Relaxed structures from a DFT study of As on Ga's site at the As core of the 30° Shockley partial in GaAs (F-43m)

They can include metastable forms and reference structures, such as a clean host or a free molecule. Learned potentials proposed many of the starting structures, and made any amorphous part.

The defect in the dipole's cell (As289Ga287), relaxed in r2SCAN:
576
Lattice="21.4436 -19.6645 0.9696 20.3312 19.6645 -0.8532 0 0 16.0337" pbc="T T T"
As 12.488 9.439 -0.375
Ga 28.726 10.229 -0.284
As 24.14 6.118 -0.157
As 17.177 6.151 -0.208
Ga 19.502 6.944 -0.163
Ga 26.448 6.935 -0.207
As 19.488 9.399 -0.173
As 26.427 9.39 -0.21
Ga 14.829 10.231 -0.245
Ga 21.805 10.208 -0.162
As 14.858 12.689 -0.213
Ga 24.198 3.665 -0.102
As 21.814 12.663 -0.124
Ga 17.193 13.494 -0.136
Ga 24.124 13.479 -0.15
As 24.155 15.934 -0.074
As 17.259 15.948 -0.048
Ga 19.591 16.778 -0.02
As 19.695 -0.432 0.084
Ga 22.001 0.39 0.05
Ga 19.864 -2.883 0.195
Ga 26.858 -2.857 0.238
As 13.083 -0.404 0.154
As 15.364 0.539 0.158
As 17.569 -3.727 0.264
Ga 13.075 -2.912 0.325
As 31.642 -3.575 0.391
Ga 10.75 -6.288 0.481
Ga 31.622 -6.054 0.488
As 10.812 -3.867 0.492
As 8.408 -6.997 0.601
Ga 6.121 -2.899 0.723
Ga 34.001 -2.802 0.857
As 6.185 -0.425 0.854
Ga 3.936 0.443 0.964
As 41.233 -0.424 1.099
Ga 38.941 0.41 1.161
As 4.227 2.887 1.202
As 34.163 -0.362 1.279
Ga 6.583 3.694 1.261
As 6.638 6.151 1.363
Ga 34.485 3.742 1.506
As 34.522 6.183 1.539
Ga 8.981 6.943 1.545
Ga 11.324 10.276 1.606
As 11.421 2.832 1.662
As 32.184 2.992 1.674
Ga 13.729 3.711 1.713
As 13.678 6.163 1.698
Ga 29.898 6.987 1.672
As 29.883 9.425 1.697
As 9.644 -0.61 1.773
Ga 27.665 3.674 1.846
As 20.654 6.1 1.847
As 27.611 6.13 1.788
Ga 22.971 6.921 1.846
Ga 16.01 6.958 1.788
As 15.999 9.414 1.773
As 22.955 9.379 1.838
Ga 18.327 10.218 1.83
Ga 25.266 10.196 1.803
As 25.27 12.651 1.835
As 18.353 2.807 1.86
As 25.366 2.851 1.904
Ga 20.68 3.637 1.895
As 18.345 12.673 1.87
Ga 20.666 13.488 1.89
As 23.206 -0.426 2.05
As 30.037 -0.404 1.953
Ga 25.506 0.399 2.007
As 20.721 15.944 1.976
Ga 23.038 16.774 1.958
Ga 18.515 0.342 2.1
Ga 11.822 0.436 2.1
As 18.732 -16.792 2.21
Ga 21.045 -15.964 2.178
As 21.044 -3.698 2.207
Ga 23.353 -2.876 2.199
As 21.108 -13.51 2.256
Ga 16.496 -12.681 2.317
Ga 23.427 -12.688 2.263
As 16.502 -10.233 2.345
As 23.45 -10.232 2.295
Ga 18.814 -9.427 2.302
Ga 25.774 -9.413 2.332
As 18.795 -6.98 2.298
As 25.767 -6.957 2.31
Ga 21.102 -6.151 2.271
As 28.05 -3.675 2.285
Ga 30.37 -2.815 2.318
As 16.308 -0.683 2.278
Ga 14.152 -6.204 2.373
Ga 28.092 -6.13 2.376
As 14.136 -3.76 2.352
Ga 16.468 -3.062 2.357
Ga 9.584 -3.003 2.417
Ga 32.167 0.653 2.376
As 30.448 -10.246 2.476
Ga 11.868 -9.459 2.473
As 11.856 -7.019 2.508
As 32.791 -6.916 2.528
Ga 7.243 -6.199 2.619
As 7.274 -3.752 2.673
Ga 7.525 0.422 2.747
Ga 35.137 -6.141 2.751
As 35.193 -3.685 2.84
Ga 37.551 -2.887 2.935
As 2.853 -0.425 2.969
Ga 0.564 0.417 3.033
As 37.793 -0.435 3.146
Ga 35.508 0.366 3.244
As 7.798 2.837 3.253
As 35.615 2.854 3.461
Ga 10.167 3.599 3.595
As 10.162 6.085 3.58
Ga 33.373 6.978 3.565
As 12.489 9.426 3.635
Ga 31.075 3.842 3.689
As 31.042 6.256 3.68
Ga 12.488 6.953 3.678
Ga 28.732 10.217 3.721
As 14.916 2.811 3.766
As 28.83 2.861 3.838
As 17.178 6.114 3.804
As 24.145 6.118 3.847
Ga 19.499 6.93 3.845
Ga 26.452 6.941 3.797
As 19.486 9.388 3.834
As 26.426 9.393 3.797
Ga 14.825 10.23 3.765
Ga 21.804 10.205 3.845
As 14.849 12.691 3.799
As 21.886 2.842 3.913
Ga 17.23 3.653 3.861
Ga 24.192 3.663 3.897
As 21.821 12.663 3.881
Ga 17.183 13.491 3.877
Ga 24.136 13.485 3.856
As 24.194 15.945 3.93
Ga 22.051 0.392 4.049
Ga 28.904 0.382 3.977
As 17.24 15.946 3.972
Ga 19.57 16.774 3.993
As 19.764 -0.438 4.08
As 26.618 -0.422 4.056
Ga 15.083 0.356 4.117
As 22.189 -16.787 4.174
Ga 17.577 -15.97 4.233
Ga 24.516 -15.954 4.184
As 24.529 -3.694 4.227
Ga 19.895 -2.889 4.214
As 12.747 -0.449 4.22
As 17.638 -13.513 4.304
As 24.585 -13.499 4.269
Ga 19.95 -12.695 4.27
Ga 26.915 -12.681 4.327
As 19.967 -10.242 4.306
As 26.95 -10.22 4.349
Ga 22.281 -9.418 4.297
As 22.267 -6.964 4.284
Ga 17.66 -6.23 4.341
Ga 24.585 -6.146 4.3
As 17.635 -3.804 4.333
Ga 12.949 -2.902 4.322
Ga 26.845 -2.864 4.254
As 13.045 -10.253 4.445
Ga 15.347 -9.435 4.365
As 15.334 -6.992 4.364
As 29.297 -6.925 4.405
As 31.658 -3.572 4.396
Ga 29.283 -9.398 4.453
Ga 10.672 -6.152 4.499
Ga 31.627 -6.053 4.494
As 10.645 -3.671 4.514
As 8.385 -6.999 4.609
Ga 6.183 -2.9 4.723
As 6.433 -0.436 4.813
Ga 34.041 -2.84 4.851
Ga 4.102 0.416 4.936
Ga 32.252 0.648 4.86
As 41.163 -0.426 5.126
Ga 38.872 0.412 5.201
As 4.252 2.873 5.2
As 34.378 -0.428 5.275
Ga 6.596 3.682 5.255
As 6.645 6.143 5.359
Ga 34.506 3.747 5.486
As 34.53 6.186 5.548
Ga 8.983 6.941 5.544
As 32.222 2.973 5.638
Ga 11.325 10.273 5.61
As 11.38 2.782 5.693
Ga 13.725 3.632 5.747
As 13.674 6.105 5.698
Ga 29.895 6.999 5.71
As 29.886 9.437 5.717
Ga 27.655 3.681 5.823
As 27.607 6.136 5.796
Ga 16.004 6.933 5.791
As 15.995 9.394 5.776
As 22.957 9.383 5.846
Ga 18.323 10.206 5.835
Ga 25.266 10.193 5.813
As 30.234 -0.345 5.945
As 18.425 2.849 5.892
As 25.357 2.853 5.91
Ga 20.735 3.664 5.913
As 20.672 6.118 5.857
Ga 22.984 6.93 5.851
As 25.259 12.643 5.85
As 18.346 12.663 5.873
Ga 20.667 13.484 5.893
Ga 25.476 0.4 6.048
As 20.726 15.94 5.973
Ga 23.042 16.778 5.951
As 16.312 -0.435 6.106
As 23.189 -0.428 6.082
Ga 18.596 0.401 6.053
As 18.717 -16.791 6.223
Ga 21.034 -15.962 6.189
As 21.052 -3.7 6.233
Ga 23.357 -2.877 6.218
As 21.102 -13.509 6.267
Ga 16.502 -12.68 6.326
Ga 23.42 -12.68 6.272
As 23.45 -10.225 6.303
Ga 18.822 -9.444 6.332
Ga 25.775 -9.404 6.342
As 18.809 -7.003 6.344
As 25.774 -6.946 6.318
Ga 21.107 -6.153 6.289
As 14.127 -3.72 6.308
As 28.072 -3.653 6.288
Ga 16.421 -2.89 6.254
Ga 30.397 -2.774 6.314
Ga 11.626 0.384 6.277
As 16.505 -10.233 6.362
Ga 11.874 -9.453 6.448
As 11.867 -7.011 6.448
Ga 14.165 -6.174 6.363
Ga 28.101 -6.114 6.381
As 30.449 -10.248 6.48
As 32.788 -6.917 6.537
Ga 7.229 -6.217 6.638
Ga 9.529 -3.011 6.636
As 7.231 -3.776 6.72
Ga 35.131 -6.139 6.769
As 35.178 -3.682 6.875
As 2.881 -0.419 6.912
Ga 7.356 0.436 6.947
Ga 37.532 -2.877 6.956
Ga 0.589 0.416 6.991
As 37.712 -0.418 7.202
As 9.52 -0.616 7.261
Ga 35.414 0.443 7.334
As 7.757 2.857 7.279
As 35.599 2.9 7.482
Ga 10.145 3.613 7.608
As 10.151 6.092 7.586
Ga 33.367 6.988 7.571
As 12.491 9.417 7.633
Ga 31.077 3.725 7.674
As 31.064 6.178 7.678
Ga 12.487 6.94 7.67
Ga 28.721 10.22 7.733
As 14.939 2.854 7.807
As 28.802 2.886 7.836
As 17.189 6.134 7.814
Ga 26.45 6.933 7.809
As 19.487 9.394 7.845
As 26.424 9.385 7.807
Ga 14.828 10.221 7.767
As 14.858 12.681 7.802
Ga 28.992 0.443 7.912
As 21.901 2.849 7.935
Ga 17.252 3.682 7.873
Ga 24.206 3.667 7.913
As 24.143 6.12 7.859
Ga 19.51 6.94 7.854
Ga 21.804 10.205 7.855
As 21.809 12.66 7.892
Ga 17.192 13.489 7.879
Ga 24.119 13.475 7.867
As 24.145 15.93 7.943
As 26.693 -0.408 8.036
As 17.259 15.944 7.968
Ga 19.591 16.776 7.997
As 19.723 -0.42 8.097
Ga 15.22 0.419 8.097
Ga 22.023 0.397 8.068
As 22.195 -16.789 8.173
Ga 24.52 -15.956 8.179
As 24.545 -3.686 8.238
Ga 19.869 -2.871 8.215
As 12.973 -0.454 8.168
Ga 17.579 -15.966 8.25
As 17.639 -13.51 8.317
As 24.587 -13.502 8.267
Ga 19.953 -12.701 8.288
Ga 26.918 -12.69 8.326
As 19.978 -10.25 8.327
Ga 22.288 -9.417 8.309
As 22.278 -6.962 8.297
Ga 17.623 -6.15 8.32
Ga 24.595 -6.141 8.31
As 17.565 -3.693 8.276
Ga 12.993 -2.916 8.321
Ga 26.861 -2.855 8.257
As 26.949 -10.226 8.353
Ga 15.338 -9.421 8.372
As 15.315 -6.968 8.37
As 29.292 -6.925 8.412
As 31.64 -3.568 8.404
As 13.027 -10.226 8.453
Ga 29.279 -9.399 8.455
Ga 10.733 -6.309 8.495
Ga 31.618 -6.045 8.497
As 10.764 -3.898 8.504
As 8.395 -7.01 8.617
Ga 6.107 -2.901 8.74
Ga 34.001 -2.8 8.872
As 6.145 -0.426 8.876
Ga 3.907 0.442 8.982
As 41.234 -0.426 9.117
Ga 38.942 0.408 9.178
As 4.219 2.885 9.216
As 34.163 -0.361 9.295
Ga 6.575 3.694 9.271
As 6.632 6.152 9.374
Ga 34.485 3.744 9.523
As 34.523 6.186 9.556
Ga 8.973 6.947 9.55
Ga 11.317 10.292 9.596
As 11.419 2.822 9.675
As 32.184 2.995 9.691
As 13.678 6.152 9.704
Ga 29.903 6.993 9.69
As 29.89 9.433 9.714
As 9.584 -0.621 9.786
Ga 13.734 3.693 9.76
As 27.615 6.134 9.806
Ga 16.011 6.954 9.801
As 15.999 9.411 9.787
Ga 18.327 10.217 9.846
Ga 25.27 10.2 9.82
As 18.421 2.861 9.91
As 25.37 2.855 9.924
Ga 20.735 3.672 9.926
Ga 27.669 3.677 9.865
As 20.673 6.124 9.869
Ga 22.986 6.935 9.864
As 22.96 9.388 9.855
As 18.345 12.673 9.886
As 25.267 12.652 9.853
Ga 20.666 13.488 9.908
As 30.037 -0.402 9.971
Ga 25.511 0.403 10.029
As 20.721 15.943 9.995
Ga 23.039 16.774 9.979
As 23.209 -0.421 10.075
Ga 11.758 0.412 10.087
Ga 18.573 0.415 10.095
As 18.733 -16.794 10.228
Ga 21.046 -15.969 10.196
As 21.044 -3.689 10.227
Ga 23.355 -2.871 10.219
As 16.275 -0.403 10.168
As 21.112 -13.517 10.277
Ga 16.497 -12.677 10.335
Ga 23.428 -12.689 10.28
As 23.454 -10.233 10.313
Ga 18.812 -9.415 10.323
Ga 25.776 -9.413 10.349
As 18.792 -6.961 10.317
As 25.77 -6.957 10.328
Ga 21.103 -6.143 10.289
As 14.123 -3.705 10.342
As 28.052 -3.674 10.303
Ga 16.412 -2.861 10.277
Ga 30.372 -2.813 10.335
As 16.503 -10.227 10.362
Ga 14.159 -6.162 10.385
Ga 28.094 -6.129 10.392
Ga 9.563 -3.009 10.433
Ga 32.168 0.655 10.393
As 30.445 -10.242 10.484
Ga 11.876 -9.445 10.49
As 11.865 -7.001 10.521
As 32.789 -6.904 10.531
Ga 7.238 -6.202 10.635
As 7.259 -3.757 10.691
Ga 35.137 -6.138 10.761
Ga 7.498 0.418 10.761
As 35.194 -3.683 10.854
Ga 37.552 -2.887 10.951
As 2.848 -0.426 10.997
Ga 0.561 0.415 11.056
As 37.794 -0.435 11.164
Ga 35.51 0.367 11.26
As 7.784 2.837 11.261
As 35.615 2.855 11.477
Ga 10.147 3.612 11.587
As 10.152 6.099 11.582
Ga 12.46 7.017 11.643
Ga 33.375 6.985 11.581
As 12.478 9.472 11.623
Ga 31.077 3.845 11.707
As 31.045 6.26 11.698
Ga 28.736 10.222 11.738
As 14.895 2.9 11.822
As 17.182 6.136 11.824
Ga 26.458 6.946 11.815
As 26.431 9.398 11.814
Ga 14.826 10.242 11.773
As 14.85 12.701 11.812
As 21.9 2.853 11.945
As 28.832 2.863 11.857
Ga 17.235 3.681 11.889
Ga 24.206 3.669 11.922
As 24.151 6.123 11.866
Ga 19.506 6.942 11.865
As 19.49 9.398 11.853
Ga 21.809 10.211 11.864
As 21.825 12.669 11.9
Ga 17.185 13.496 11.893
Ga 24.139 13.488 11.876
Ga 28.906 0.383 11.996
As 17.242 15.95 11.989
As 24.2 15.948 11.951
Ga 19.572 16.776 12.012
As 19.748 -0.419 12.098
As 26.62 -0.421 12.076
Ga 22.047 0.403 12.07
Ga 15.02 0.457 12.107
As 22.19 -16.79 12.193
Ga 17.579 -15.97 12.249
Ga 24.515 -15.954 12.2
As 24.53 -3.693 12.245
Ga 19.882 -2.871 12.222
As 12.728 -0.429 12.212
As 17.64 -13.512 12.32
As 24.587 -13.5 12.287
Ga 19.951 -12.695 12.286
Ga 26.916 -12.681 12.343
As 19.969 -10.239 12.319
Ga 22.284 -9.417 12.313
As 22.269 -6.963 12.299
Ga 17.635 -6.146 12.323
Ga 24.588 -6.146 12.317
As 17.58 -3.688 12.278
Ga 12.946 -2.882 12.329
Ga 26.847 -2.864 12.272
As 26.952 -10.22 12.366
Ga 15.35 -9.419 12.378
As 15.331 -6.969 12.372
As 29.299 -6.925 12.421
As 31.66 -3.572 12.412
As 13.048 -10.244 12.462
Ga 29.285 -9.397 12.466
Ga 10.676 -6.144 12.512
Ga 31.629 -6.053 12.507
As 10.647 -3.661 12.526
As 8.389 -6.993 12.625
Ga 6.19 -2.898 12.747
As 6.442 -0.434 12.842
Ga 34.042 -2.84 12.866
Ga 32.254 0.649 12.876
Ga 4.11 0.416 12.96
As 41.163 -0.426 13.149
Ga 38.873 0.413 13.22
As 4.253 2.874 13.217
As 34.38 -0.428 13.291
Ga 6.596 3.685 13.269
As 6.647 6.145 13.375
Ga 34.507 3.748 13.502
As 34.532 6.188 13.564
Ga 8.985 6.945 13.558
Ga 11.323 10.28 13.624
As 11.359 2.84 13.684
As 32.223 2.974 13.654
Ga 13.63 3.84 13.694
As 13.637 6.26 13.666
Ga 29.896 7.001 13.728
As 29.886 9.439 13.734
Ga 27.658 3.681 13.844
As 27.608 6.137 13.814
Ga 16.002 6.97 13.802
As 15.998 9.424 13.79
Ga 25.271 10.199 13.83
As 18.404 2.86 13.921
As 25.361 2.853 13.933
Ga 20.724 3.667 13.936
As 20.67 6.122 13.876
Ga 22.984 6.933 13.869
As 22.96 9.387 13.864
Ga 18.329 10.221 13.853
As 18.35 12.675 13.89
As 25.27 12.652 13.868
Ga 20.672 13.49 13.912
As 30.238 -0.347 13.964
As 20.73 15.946 13.991
Ga 23.048 16.781 13.97
As 16.268 -0.445 14.066
As 23.179 -0.428 14.1
Ga 18.574 0.411 14.079
Ga 25.47 0.4 14.066
As 18.718 -16.79 14.24
Ga 21.035 -15.962 14.206
As 21.04 -3.696 14.238
Ga 23.349 -2.877 14.229
As 21.104 -13.508 14.282
Ga 16.503 -12.676 14.339
Ga 23.423 -12.68 14.29
As 23.453 -10.225 14.319
Ga 18.815 -9.422 14.329
As 18.794 -6.973 14.321
As 25.777 -6.948 14.335
Ga 21.102 -6.149 14.298
As 14.122 -3.723 14.314
As 28.074 -3.656 14.306
Ga 16.408 -2.907 14.289
Ga 30.4 -2.778 14.333
Ga 11.708 0.457 14.285
As 16.505 -10.228 14.372
Ga 25.778 -9.406 14.359
Ga 14.164 -6.18 14.381
Ga 28.104 -6.116 14.399
As 30.449 -10.245 14.496
Ga 11.874 -9.451 14.466
As 11.866 -7.008 14.463
As 32.788 -6.913 14.554
Ga 7.242 -6.205 14.656
As 7.26 -3.76 14.741
Ga 9.564 -2.989 14.658
Ga 35.132 -6.137 14.786
As 35.179 -3.68 14.892
As 2.89 -0.417 14.935
Ga 37.532 -2.875 14.973
Ga 0.596 0.418 15.012
Ga 7.406 0.441 14.962
As 37.711 -0.417 15.219
As 9.601 -0.586 15.285
As 7.76 2.866 15.296
Ga 35.413 0.443 15.351
As 35.599 2.9 15.498
Ga 10.14 3.626 15.627
As 10.152 6.104 15.607
Ga 33.367 6.985 15.587
As 14.795 3.041 15.663
Ga 31.078 3.723 15.692
As 31.063 6.175 15.695
Ga 12.48 6.971 15.7
Ga 28.992 0.441 15.928
As 28.803 2.884 15.854
Ga 17.165 3.699 15.865
As 26.692 -0.411 16.05
As 21.889 2.842 15.952
As 22.198 -16.787 16.191
Ga 24.525 -15.956 16.198
As 24.54 -3.687 16.25
Ga 17.579 -15.964 16.266
As 17.638 -13.508 16.331
As 24.59 -13.501 16.286
Ga 19.951 -12.693 16.297
Ga 26.922 -12.691 16.346
As 19.972 -10.24 16.327
Ga 22.286 -9.416 16.322
As 22.273 -6.961 16.307
Ga 17.628 -6.174 16.326
Ga 24.592 -6.141 16.323
As 26.952 -10.227 16.373
Ga 15.337 -9.429 16.386
As 15.315 -6.98 16.385
As 29.294 -6.928 16.432
As 13.025 -10.231 16.47
Ga 29.283 -9.401 16.477
